Relaxed structures from a DFT study of CH3OH adsorbed on Si-terminated MnP-type RhSi(011) (axes b < a < c)

They can include metastable forms and reference structures, such as a clean host or a free molecule. Learned potentials proposed many of the starting structures, and made any amorphous part.

A slab (CH4ORh48Si48), relaxed in rev-vdW-DF2 with the first 48 atoms held:
102
Lattice="13.2151 0 0 -5.5688 11.9845 0 0 0 25" pbc="T T F"
Si 12.645 1.027 6
Si 5.431 1.414 6
Si 7.949 4.023 6
Si 0.735 4.41 6
Si 3.253 7.019 6
Si 9.255 7.406 6
Si -1.443 10.016 6
Si 4.559 10.403 6
Rh 10.353 0.718 6.726
Rh 1.421 2.201 6.726
Rh 5.657 3.714 6.726
Rh 9.94 5.197 6.726
Rh 0.961 6.71 6.726
Rh 5.244 8.194 6.726
Rh -3.735 9.707 6.726
Rh 0.548 11.19 6.726
Rh 3.475 0.243 6.992
Rh 7.711 1.756 6.992
Rh -1.221 3.239 6.992
Rh 3.015 4.752 6.992
Rh 7.298 6.235 6.992
Rh -1.681 7.748 6.992
Rh 2.602 9.231 6.992
Rh 6.838 10.744 6.992
Si 3.701 2.543 7.718
Si 9.702 2.93 7.718
Si -0.995 5.539 7.718
Si 5.006 5.926 7.718
Si 7.524 8.535 7.718
Si 0.31 8.922 7.718
Si 2.828 11.531 7.718
Si -4.386 11.918 7.718
Si 0.161 2.173 8.795
Si 6.162 2.559 8.795
Si 8.68 5.169 8.795
Si 1.466 5.556 8.795
Si 3.984 8.165 8.795
Si -3.23 8.552 8.795
Si -0.712 11.161 8.795
Si 5.289 11.548 8.795
Rh 6.848 0.35 9.521
Rh 11.084 1.863 9.521
Rh 2.152 3.346 9.521
Rh 6.388 4.859 9.521
Rh -2.544 6.343 9.521
Rh 1.692 7.856 9.521
Rh 5.975 9.339 9.521
Rh -3.004 10.852 9.521
Rh 4.224 1.396 9.732
Rh 8.441 2.919 9.732
Rh -0.472 4.392 9.731
Rh 3.746 5.918 9.734
Rh 8.046 7.388 9.732
Rh -0.953 8.914 9.73
Rh 3.352 10.385 9.72
Rh 7.569 11.908 9.732
Si 9.125 0.707 10.484
Si 1.931 1.082 10.482
Si 4.427 3.707 10.484
Si 10.449 4.08 10.486
Si -0.272 6.709 10.471
Si 5.752 7.077 10.483
Si 8.251 9.697 10.485
Si 1.058 10.074 10.472
Si 5.624 0.465 11.67
Si 11.71 0.801 11.666
Si 0.924 3.457 11.66
Si 7.015 3.793 11.665
Si 9.446 6.462 11.666
Si 2.305 6.804 11.68
Si 4.753 9.46 11.66
Si -2.379 9.78 11.668
Rh 2.461 9.171 12.233
Rh 3.323 0.169 12.26
Rh 7.712 1.579 12.268
Rh -1.378 3.17 12.269
Rh 3.013 4.585 12.273
Rh 7.141 6.167 12.261
Rh -1.674 7.568 12.271
Rh 6.843 10.575 12.271
Rh 0.724 1.17 12.505
Rh 5.019 2.646 12.502
Rh 9.238 4.17 12.504
Rh 0.315 5.631 12.465
Rh 4.541 7.166 12.512
Rh 8.842 8.636 12.505
Rh -0.155 10.142 12.483
Rh 4.149 11.635 12.504
Si 9.94 1.955 13.043
Si 2.718 2.348 13.041
Si 5.245 4.954 13.038
Si 6.537 8.342 13.046
Si -4.143 10.942 13.044
Si 1.843 11.317 13.046
Si -1.98 5.348 13.055
Si 0.551 7.937 13.108
H 1.969 8.492 14.862
O 1.154 7.936 14.964
H 2.29 6.168 15.165
H 0.554 6.08 15.622
C 1.464 6.687 15.671
H 1.711 6.942 16.707

A slab (CH4ORh48Si48), relaxed in rev-vdW-DF2 with the first 48 atoms held:
102
Lattice="13.2151 0 0 -5.5688 11.9845 0 0 0 25" pbc="T T F"
Si 12.645 1.027 6
Si 5.431 1.414 6
Si 7.949 4.023 6
Si 0.735 4.41 6
Si 3.253 7.019 6
Si 9.255 7.406 6
Si -1.443 10.016 6
Si 4.559 10.403 6
Rh 10.353 0.718 6.726
Rh 1.421 2.201 6.726
Rh 5.657 3.714 6.726
Rh 9.94 5.197 6.726
Rh 0.961 6.71 6.726
Rh 5.244 8.194 6.726
Rh -3.735 9.707 6.726
Rh 0.548 11.19 6.726
Rh 3.475 0.243 6.992
Rh 7.711 1.756 6.992
Rh -1.221 3.239 6.992
Rh 3.015 4.752 6.992
Rh 7.298 6.235 6.992
Rh -1.681 7.748 6.992
Rh 2.602 9.231 6.992
Rh 6.838 10.744 6.992
Si 3.701 2.543 7.718
Si 9.702 2.93 7.718
Si -0.995 5.539 7.718
Si 5.006 5.926 7.718
Si 7.524 8.535 7.718
Si 0.31 8.922 7.718
Si 2.828 11.531 7.718
Si -4.386 11.918 7.718
Si 0.161 2.173 8.795
Si 6.162 2.559 8.795
Si 8.68 5.169 8.795
Si 1.466 5.556 8.795
Si 3.984 8.165 8.795
Si -3.23 8.552 8.795
Si -0.712 11.161 8.795
Si 5.289 11.548 8.795
Rh 6.848 0.35 9.521
Rh 11.084 1.863 9.521
Rh 2.152 3.346 9.521
Rh 6.388 4.859 9.521
Rh -2.544 6.343 9.521
Rh 1.692 7.856 9.521
Rh 5.975 9.339 9.521
Rh -3.004 10.852 9.521
Rh 4.224 1.396 9.731
Rh 8.441 2.919 9.732
Rh -0.472 4.392 9.73
Rh 3.746 5.918 9.734
Rh 8.046 7.388 9.732
Rh -0.953 8.914 9.729
Rh 3.352 10.385 9.72
Rh 7.569 11.908 9.732
Si 9.125 0.707 10.484
Si 1.931 1.082 10.481
Si 4.427 3.707 10.484
Si 10.449 4.08 10.485
Si -0.273 6.709 10.471
Si 5.752 7.077 10.483
Si 8.251 9.697 10.484
Si 1.058 10.074 10.472
Si 5.624 0.465 11.67
Si 11.71 0.801 11.666
Si 0.924 3.456 11.66
Si 7.015 3.793 11.665
Si 9.446 6.462 11.666
Si 2.305 6.804 11.68
Si 4.753 9.46 11.66
Si -2.379 9.779 11.668
Rh 2.46 9.171 12.233
Rh 3.323 0.169 12.26
Rh 7.712 1.579 12.268
Rh -1.378 3.17 12.269
Rh 3.013 4.585 12.273
Rh 7.141 6.167 12.261
Rh -1.674 7.568 12.271
Rh 6.843 10.575 12.271
Rh 0.724 1.17 12.505
Rh 5.019 2.646 12.502
Rh 9.238 4.17 12.504
Rh 0.315 5.631 12.463
Rh 4.541 7.165 12.513
Rh 8.842 8.636 12.505
Rh -0.155 10.142 12.483
Rh 4.149 11.635 12.503
Si 9.94 1.954 13.043
Si 2.718 2.348 13.041
Si 5.245 4.954 13.038
Si 6.537 8.342 13.046
Si -4.143 10.942 13.044
Si 1.843 11.317 13.046
Si -1.98 5.348 13.055
Si 0.551 7.937 13.108
H 1.984 8.465 14.859
O 1.155 7.93 14.963
H 2.236 6.128 15.174
H 0.5 6.1 15.643
C 1.429 6.678 15.679
H 1.69 6.935 16.712

A slab (CH4ORh48Si48), relaxed in rev-vdW-DF2 with the first 48 atoms held:
102
Lattice="13.2151 0 0 -5.5688 11.9845 0 0 0 25" pbc="T T F"
Si 12.645 1.027 6
Si 5.431 1.414 6
Si 7.949 4.023 6
Si 0.735 4.41 6
Si 3.253 7.019 6
Si 9.255 7.406 6
Si -1.443 10.016 6
Si 4.559 10.403 6
Rh 10.353 0.718 6.726
Rh 1.421 2.201 6.726
Rh 5.657 3.714 6.726
Rh 9.94 5.197 6.726
Rh 0.961 6.71 6.726
Rh 5.244 8.194 6.726
Rh -3.735 9.707 6.726
Rh 0.548 11.19 6.726
Rh 3.475 0.243 6.992
Rh 7.711 1.756 6.992
Rh -1.221 3.239 6.992
Rh 3.015 4.752 6.992
Rh 7.298 6.235 6.992
Rh -1.681 7.748 6.992
Rh 2.602 9.231 6.992
Rh 6.838 10.744 6.992
Si 3.701 2.543 7.718
Si 9.702 2.93 7.718
Si -0.995 5.539 7.718
Si 5.006 5.926 7.718
Si 7.524 8.535 7.718
Si 0.31 8.922 7.718
Si 2.828 11.531 7.718
Si -4.386 11.918 7.718
Si 0.161 2.173 8.795
Si 6.162 2.559 8.795
Si 8.68 5.169 8.795
Si 1.466 5.556 8.795
Si 3.984 8.165 8.795
Si -3.23 8.552 8.795
Si -0.712 11.161 8.795
Si 5.289 11.548 8.795
Rh 6.848 0.35 9.521
Rh 11.084 1.863 9.521
Rh 2.152 3.346 9.521
Rh 6.388 4.859 9.521
Rh -2.544 6.343 9.521
Rh 1.692 7.856 9.521
Rh 5.975 9.339 9.521
Rh -3.004 10.852 9.521
Rh 4.224 1.396 9.732
Rh 8.442 2.92 9.732
Rh -0.472 4.393 9.731
Rh 3.745 5.917 9.733
Rh 8.047 7.388 9.732
Rh -0.952 8.916 9.728
Rh 3.351 10.384 9.723
Rh 7.569 11.908 9.731
Si 9.126 0.708 10.482
Si 1.932 1.081 10.482
Si 4.426 3.707 10.485
Si 10.45 4.079 10.488
Si -0.271 6.713 10.466
Si 5.752 7.076 10.482
Si 8.252 9.697 10.483
Si 1.059 10.072 10.478
Si 5.623 0.465 11.669
Si 11.71 0.8 11.666
Si 0.925 3.45 11.661
Si 7.017 3.795 11.665
Si 9.448 6.46 11.668
Si 2.301 6.801 11.681
Si 4.747 9.459 11.66
Si -2.376 9.781 11.668
Rh 2.451 9.171 12.242
Rh 3.323 0.169 12.262
Rh 7.713 1.583 12.266
Rh -1.378 3.165 12.271
Rh 3.013 4.584 12.277
Rh 7.142 6.166 12.262
Rh -1.669 7.569 12.261
Rh 6.843 10.572 12.268
Rh 0.724 1.167 12.505
Rh 5.02 2.645 12.502
Rh 9.241 4.172 12.508
Rh 0.315 5.617 12.453
Rh 4.539 7.165 12.507
Rh 8.843 8.634 12.501
Rh -0.154 10.147 12.496
Rh 4.147 11.633 12.503
Si 9.941 1.953 13.043
Si 2.72 2.346 13.043
Si 5.244 4.953 13.038
Si 6.537 8.341 13.042
Si -4.143 10.94 13.043
Si 1.842 11.325 13.047
Si -1.97 5.349 13.058
Si 0.556 7.945 13.109
H 0.708 6.566 15.019
O 0.847 7.544 15.003
H 2.938 7.348 15.221
H 2.235 8.969 15.532
C 2.102 7.893 15.681
H 1.985 7.65 16.743

A slab (CH4ORh48Si48), relaxed in rev-vdW-DF2 with the first 48 atoms held:
102
Lattice="13.2151 0 0 -5.5688 11.9845 0 0 0 25" pbc="T T F"
Si 12.645 1.027 6
Si 5.431 1.414 6
Si 7.949 4.023 6
Si 0.735 4.41 6
Si 3.253 7.019 6
Si 9.255 7.406 6
Si -1.443 10.016 6
Si 4.559 10.403 6
Rh 10.353 0.718 6.726
Rh 1.421 2.201 6.726
Rh 5.657 3.714 6.726
Rh 9.94 5.197 6.726
Rh 0.961 6.71 6.726
Rh 5.244 8.194 6.726
Rh -3.735 9.707 6.726
Rh 0.548 11.19 6.726
Rh 3.475 0.243 6.992
Rh 7.711 1.756 6.992
Rh -1.221 3.239 6.992
Rh 3.015 4.752 6.992
Rh 7.298 6.235 6.992
Rh -1.681 7.748 6.992
Rh 2.602 9.231 6.992
Rh 6.838 10.744 6.992
Si 3.701 2.543 7.718
Si 9.702 2.93 7.718
Si -0.995 5.539 7.718
Si 5.006 5.926 7.718
Si 7.524 8.535 7.718
Si 0.31 8.922 7.718
Si 2.828 11.531 7.718
Si -4.386 11.918 7.718
Si 0.161 2.173 8.795
Si 6.162 2.559 8.795
Si 8.68 5.169 8.795
Si 1.466 5.556 8.795
Si 3.984 8.165 8.795
Si -3.23 8.552 8.795
Si -0.712 11.161 8.795
Si 5.289 11.548 8.795
Rh 6.848 0.35 9.521
Rh 11.084 1.863 9.521
Rh 2.152 3.346 9.521
Rh 6.388 4.859 9.521
Rh -2.544 6.343 9.521
Rh 1.692 7.856 9.521
Rh 5.975 9.339 9.521
Rh -3.004 10.852 9.521
Rh 4.224 1.396 9.733
Rh 8.441 2.921 9.723
Rh -0.473 4.392 9.732
Rh 3.745 5.917 9.732
Rh 8.046 7.388 9.731
Rh -0.95 8.914 9.731
Rh 3.354 10.384 9.728
Rh 7.569 11.91 9.732
Si 9.123 0.711 10.478
Si 1.933 1.082 10.485
Si 4.43 3.704 10.481
Si 10.448 4.08 10.482
Si -0.268 6.702 10.488
Si 5.754 7.075 10.482
Si 8.249 9.698 10.482
Si 1.07 10.073 10.466
Si 5.635 0.458 11.681
Si 11.704 0.802 11.669
Si 0.921 3.469 11.665
Si 7.014 3.796 11.661
Si 9.442 6.462 11.666
Si 2.313 6.796 11.668
Si 4.739 9.457 11.668
Si -2.393 9.783 11.661
Rh 7.72 1.593 12.246
Rh 3.323 0.17 12.275
Rh -1.379 3.168 12.266
Rh 3.018 4.582 12.262
Rh 7.141 6.166 12.268
Rh -1.682 7.574 12.271
Rh 2.436 9.166 12.261
Rh 6.836 10.575 12.262
Rh 0.72 1.173 12.502
Rh 5.02 2.642 12.506
Rh 9.239 4.169 12.503
Rh 0.326 5.644 12.508
Rh 4.54 7.164 12.501
Rh 8.836 8.639 12.505
Rh -0.171 10.142 12.453
Rh 4.136 11.626 12.494
Si 9.931 1.948 13.049
Si 2.718 2.349 13.037
Si 5.246 4.949 13.041
Si -1.981 5.344 13.043
Si 6.535 8.343 13.043
Si -4.15 10.945 13.043
Si 0.549 7.957 13.059
Si 1.839 11.343 13.107
O 1.381 11.418 15.009
H 0.621 10.789 15.06
H 5.676 1.104 15.221
H 7.434 1.385 15.448
C 6.602 0.705 15.658
H 6.502 0.513 16.732

A slab (CH4ORh48Si48), relaxed in rev-vdW-DF2 with the first 48 atoms held:
102
Lattice="13.2151 0 0 -5.5688 11.9845 0 0 0 25" pbc="T T F"
Si 12.645 1.027 6
Si 5.431 1.414 6
Si 7.949 4.023 6
Si 0.735 4.41 6
Si 3.253 7.019 6
Si 9.255 7.406 6
Si -1.443 10.016 6
Si 4.559 10.403 6
Rh 10.353 0.718 6.726
Rh 1.421 2.201 6.726
Rh 5.657 3.714 6.726
Rh 9.94 5.197 6.726
Rh 0.961 6.71 6.726
Rh 5.244 8.194 6.726
Rh -3.735 9.707 6.726
Rh 0.548 11.19 6.726
Rh 3.475 0.243 6.992
Rh 7.711 1.756 6.992
Rh -1.221 3.239 6.992
Rh 3.015 4.752 6.992
Rh 7.298 6.235 6.992
Rh -1.681 7.748 6.992
Rh 2.602 9.231 6.992
Rh 6.838 10.744 6.992
Si 3.701 2.543 7.718
Si 9.702 2.93 7.718
Si -0.995 5.539 7.718
Si 5.006 5.926 7.718
Si 7.524 8.535 7.718
Si 0.31 8.922 7.718
Si 2.828 11.531 7.718
Si -4.386 11.918 7.718
Si 0.161 2.173 8.795
Si 6.162 2.559 8.795
Si 8.68 5.169 8.795
Si 1.466 5.556 8.795
Si 3.984 8.165 8.795
Si -3.23 8.552 8.795
Si -0.712 11.161 8.795
Si 5.289 11.548 8.795
Rh 6.848 0.35 9.521
Rh 11.084 1.863 9.521
Rh 2.152 3.346 9.521
Rh 6.388 4.859 9.521
Rh -2.544 6.343 9.521
Rh 1.692 7.856 9.521
Rh 5.975 9.339 9.521
Rh -3.004 10.852 9.521
Rh 4.226 1.397 9.721
Rh 8.442 2.92 9.732
Rh -0.472 4.392 9.732
Rh 3.745 5.915 9.732
Rh 8.046 7.387 9.729
Rh -0.95 8.915 9.732
Rh 3.35 10.384 9.732
Rh 7.567 11.91 9.731
Si 9.123 0.709 10.484
Si 1.937 1.084 10.466
Si 4.429 3.704 10.484
Si 10.45 4.078 10.482
Si -0.268 6.703 10.482
Si 5.752 7.076 10.486
Si 8.248 9.702 10.473
Si 1.054 10.073 10.485
Si 5.623 0.471 11.661
Si 11.702 0.791 11.666
Si 0.927 3.465 11.668
Si 7.013 3.797 11.666
Si 9.441 6.453 11.66
Si 2.319 6.79 11.665
Si 4.748 9.457 11.667
Si -2.392 9.798 11.684
Rh 3.327 0.18 12.241
Rh 7.715 1.587 12.27
Rh -1.375 3.166 12.263
Rh 3.015 4.576 12.269
Rh 7.14 6.165 12.267
Rh -1.68 7.58 12.263
Rh 2.444 9.163 12.264
Rh 6.843 10.565 12.271
Rh 0.711 1.159 12.467
Rh 5.02 2.646 12.503
Rh 9.242 4.167 12.505
Rh 0.323 5.643 12.503
Rh 4.542 7.166 12.505
Rh 8.835 8.627 12.467
Rh -0.157 10.163 12.513
Rh 4.144 11.632 12.507
Si 9.942 1.955 13.045
Si 2.711 2.331 13.046
Si 5.243 4.95 13.044
Si -1.978 5.345 13.039
Si 0.547 7.95 13.04
Si 1.84 11.338 13.046
Si 6.54 8.345 13.057
Si -4.15 10.939 13.091
O -3.695 10.927 15.003
H -2.833 11.411 14.986
H 0.794 0.648 15.624
H 7.63 11.037 15.801
C -4.641 11.581 15.914
H -4.251 11.485 16.933
